Relaxed structures from a DFT study of these cases:
- the reaction Al* + PMe3(g) → Al(PMe3)* at a top Al atom (originally bonded to 2 O and 2 F) on amorphous Al2O3 with 7.2 F per nm²
- the reaction Al(PMe3)* + 3 F* → Al vacancy + AlF3(PMe3)(g) at a top Al atom (originally bonded to 2 O and 2 F) on amorphous Al2O3 with 7.2 F per nm²
- the reaction Al* + 3 F* → Al vacancy + AlF3(g) at a top Al atom (originally bonded to 2 O and 2 F) on amorphous Al2O3 with 7.2 F per nm²
- the reaction Al* + 3 F* + PMe3(g) → Al vacancy + AlF3(PMe3)(g) at a top Al atom (originally bonded to 2 O and 2 F) on amorphous Al2O3 with 7.2 F per nm²
- a top Al atom (originally bonded to 2 O and 2 F) carrying 1 PMe3 on amorphous Al2O3 with 7.2 F per nm²

They can include metastable forms and reference structures, such as a clean host or a free molecule. Learned potentials proposed many of the starting structures, and made any amorphous part.

A slab (Al36C3F8H15O53P), relaxed in r2SCAN+rVV10 with the first 52 atoms held:
116
Lattice="10.3634 0 0 -0.0736 10.699 0 0 0 30" pbc="T T F"
H 0.559 4.656 6
H 9.607 0.713 6.199
H 5.632 10.403 6.731
O 0.467 5.129 6.829
O 9.748 10.666 6.761
H 9.216 6.821 7.071
O 5.081 10.394 7.52
H 5.85 3.325 7.611
H 1.074 0.032 7.696
O 8.667 6.339 7.703
O 9.895 2.857 7.856
O 7.309 9.059 7.923
O 7.394 1.112 8.008
O 5.21 2.731 8.013
O 2.407 3.369 8.13
Al 9.449 4.684 8.081
Al 1.776 5.05 8.104
O 2.843 6.349 8.106
Al 8.641 10.293 8.097
O 1.708 0.529 8.281
Al 1.059 2.227 8.485
Al 5.694 1.061 8.626
O 7.882 4.029 8.639
O 9.609 8.793 8.656
Al 8.473 2.212 8.85
Al 5.698 9.097 8.78
Al 8.071 7.672 8.858
O 3.776 9.044 9.201
Al 3.864 3.176 9.336
O 0.419 4.942 9.326
O 9.387 0.712 9.424
Al 3.141 7.388 9.432
O 4.031 1.361 9.509
O 6.329 7.542 9.528
Al 2.936 10.63 9.5
O 5.972 10.427 9.972
Al 6.879 4.149 10.114
O 0.801 2.328 10.245
O 5.134 4.168 10.174
Al 10.305 8.272 10.16
O 1.593 7.613 10.329
O 9.011 7.104 10.36
O 7.605 2.534 10.503
O 2.728 4.054 10.619
Al 0.226 0.58 10.739
O 4.096 6.629 10.674
Al 0.954 4.024 10.781
O 1.936 10.629 10.955
O 7.274 5.504 11.122
Al 5.875 6.843 11.183
O 9.971 9.604 11.252
Al 4.009 4.947 11.604
Al 8.882 5.869 11.684
Al 5.94 10.126 11.652
O 10.049 4.485 11.892
Al 8.099 1.868 12.069
Al 1.948 7.395 12.069
O 9.802 1.27 12.239
O 6.369 8.442 12.185
O 2.345 5.8 12.446
O 6.991 0.576 12.559
O 5.295 5.877 12.576
O 4.459 10.581 12.554
Al 2.628 10.462 12.678
O 0.293 7.637 12.838
Al 10.019 9.306 12.98
O 3.721 3.969 13.146
O 2.833 8.578 13.061
O 2.406 1.566 13.159
O 8.029 3.23 13.157
O 8.808 5.945 13.476
Al 0.684 1.345 13.561
O 0.958 10.302 13.574
Al 9.579 4.173 13.748
Al 5.521 0.539 13.938
Al 6.956 8.528 13.899
O 5.494 2.287 14.04
Al 2.49 4.959 14.036
Al 3.686 2.471 14.058
O 8.618 9.244 14.059
Al 5.293 5.884 14.291
Al 10.268 6.676 14.335
O 0.746 5.145 14.41
O 0.027 2.652 14.458
Al 6.967 3.137 14.589
Al 2.94 7.908 14.723
O 3.594 6.262 14.791
O 6.575 7.078 14.778
O 6.358 9.985 14.773
F 3.969 0.779 14.934
O 6.21 4.647 15.106
F 1.257 7.652 15.208
F 2.786 3.462 15.252
O 7.731 1.69 15.447
O 8.624 4.144 15.428
Al 8.017 10.591 15.351
F 9.783 0.44 15.587
Al 7.654 5.72 15.632
F 9.196 6.855 15.721
F 3.684 8.927 15.774
Al 9.317 2.494 15.876
F 7.364 5.976 17.264
F 9.861 2.448 17.437
H 6.294 7.88 17.431
H 5.364 9.393 17.428
P 7.725 9.796 17.626
H 9.068 7.824 17.888
C 6.201 8.866 17.887
H 10.021 9.307 18.155
C 9.066 8.814 18.342
H 6.814 1.17 18.358
C 7.648 0.554 18.697
H 8.558 1.153 18.653
H 6.027 8.744 18.958
H 8.914 8.713 19.417
H 7.462 0.231 19.722

A slab (Al36C3F8H15O53P), relaxed in r2SCAN+rVV10 with the first 52 atoms held:
116
Lattice="10.3634 0 0 -0.0736 10.699 0 0 0 30" pbc="T T F"
H 0.559 4.656 6
H 9.607 0.713 6.199
H 5.632 10.403 6.731
O 0.467 5.129 6.829
O 9.748 10.666 6.761
H 9.216 6.821 7.071
O 5.081 10.394 7.52
H 5.85 3.325 7.611
H 1.074 0.032 7.696
O 8.667 6.339 7.703
O 9.895 2.857 7.856
O 7.309 9.059 7.923
O 7.394 1.112 8.008
O 5.21 2.731 8.013
O 2.407 3.369 8.13
Al 9.449 4.684 8.081
Al 1.776 5.05 8.104
O 2.843 6.349 8.106
Al 8.641 10.293 8.097
O 1.708 0.529 8.281
Al 1.059 2.227 8.485
Al 5.694 1.061 8.626
O 7.882 4.029 8.639
O 9.609 8.793 8.656
Al 8.473 2.212 8.85
Al 5.698 9.097 8.78
Al 8.071 7.672 8.858
O 3.776 9.044 9.201
Al 3.864 3.176 9.336
O 0.419 4.942 9.326
O 9.387 0.712 9.424
Al 3.141 7.388 9.432
O 4.031 1.361 9.509
O 6.329 7.542 9.528
Al 2.936 10.63 9.5
O 5.972 10.427 9.972
Al 6.879 4.149 10.114
O 0.801 2.328 10.245
O 5.134 4.168 10.174
Al 10.305 8.272 10.16
O 1.593 7.613 10.329
O 9.011 7.104 10.36
O 7.605 2.534 10.503
O 2.728 4.054 10.619
Al 0.226 0.58 10.739
O 4.096 6.629 10.674
Al 0.954 4.024 10.781
O 1.936 10.629 10.955
O 7.274 5.504 11.122
Al 5.875 6.843 11.183
O 9.971 9.604 11.252
Al 4.009 4.947 11.604
Al 5.926 10.089 11.639
Al 8.884 5.906 11.674
O 10.041 4.538 11.888
Al 1.98 7.345 12.047
Al 8.11 1.839 12.075
O 6.373 8.439 12.214
O 9.798 1.237 12.273
O 2.368 5.746 12.417
O 6.962 0.557 12.55
O 4.441 10.565 12.531
O 5.287 5.871 12.581
O 0.315 7.52 12.704
Al 2.596 10.449 12.683
Al 10.05 9.201 12.93
O 2.842 8.535 13.064
O 8.027 3.184 13.183
O 3.707 3.966 13.199
O 2.368 1.495 13.288
O 8.687 5.921 13.498
O 0.962 10.2 13.535
Al 0.594 1.24 13.741
Al 9.637 4.213 13.715
Al 5.539 0.539 13.86
Al 7.051 8.54 13.932
Al 2.402 4.97 14.038
O 8.802 8.614 13.975
O 5.498 2.278 14.114
Al 3.653 2.456 14.096
Al 5.188 5.897 14.293
Al 10.109 6.889 14.337
O 0.144 2.821 14.362
O 0.67 5.34 14.403
Al 6.989 3.132 14.635
Al 2.839 7.929 14.74
O 3.505 6.277 14.814
O 6.504 7.09 14.77
O 6.402 10.01 14.794
F 4.034 0.7 14.947
O 6.211 4.687 15.082
Al 7.722 5.722 15.089
F 1.128 7.798 15.198
F 10.054 0.753 15.309
F 2.766 3.465 15.303
O 8.604 4.142 15.376
O 7.71 1.786 15.665
Al 9.431 2.479 15.795
F 9.035 6.714 15.822
F 3.593 8.888 15.855
Al 7.283 0.148 16.145
F 8.253 9.87 16.981
H 3.5 0.862 17.234
H 4.401 2.374 17.419
F 9.931 2.551 17.377
C 4.21 1.396 17.863
H 4.552 9.025 17.931
P 5.742 0.438 17.971
C 5.196 9.529 18.652
H 6.096 8.933 18.807
H 3.789 1.533 18.861
H 7.033 2.243 18.918
C 6.741 1.247 19.255
H 7.651 0.669 19.415
H 4.667 9.651 19.599
H 6.184 1.327 20.19
